Relaxed surfaces of PrNaTe2 (I4/mcm)

Miller indices refer to the conventional cell with roughly a = 7.5 Å, c = 8.0 Å. A slab's termination, or an adsorbate's site, needn't be the most stable one. Unless it was free, the lattice is the bulk crystal's, which may come from another functional.

A (101) slab (6 Na, 6 Pr and 12 Te atoms), relaxed in r2SCAN+rVV10 with the first 8 atoms held:
24
Lattice="6.725 0 0 2.2592 6.3341 0 0 0 29.7112" pbc="T T F"
Te 1.873 4.045 13.276
Pr 1.077 0.759 13.482
Na 5.569 3.926 13.482
Te 4.439 1.114 13.687
Te 4.439 5.146 16.024
Na 3.31 2.333 16.23
Pr 7.802 5.501 16.23
Te 7.006 2.214 16.435
Te 4.029 0.83 7.541
Na 0.755 0.772 7.576
Te 2.297 4.128 8.045
Pr 5.677 4.258 8.282
Te 6.685 1.956 10.397
Pr 3.273 2.129 10.437
Na 8.002 5.441 10.682
Te 4.823 5.379 10.991
Te 4.056 0.881 18.72
Na 0.877 0.819 19.029
Pr 5.606 4.131 19.274
Te 2.194 4.304 19.314
Pr 3.201 2.002 21.429
Te 6.582 2.132 21.666
Na 8.124 5.488 22.135
Te 4.85 5.43 22.171
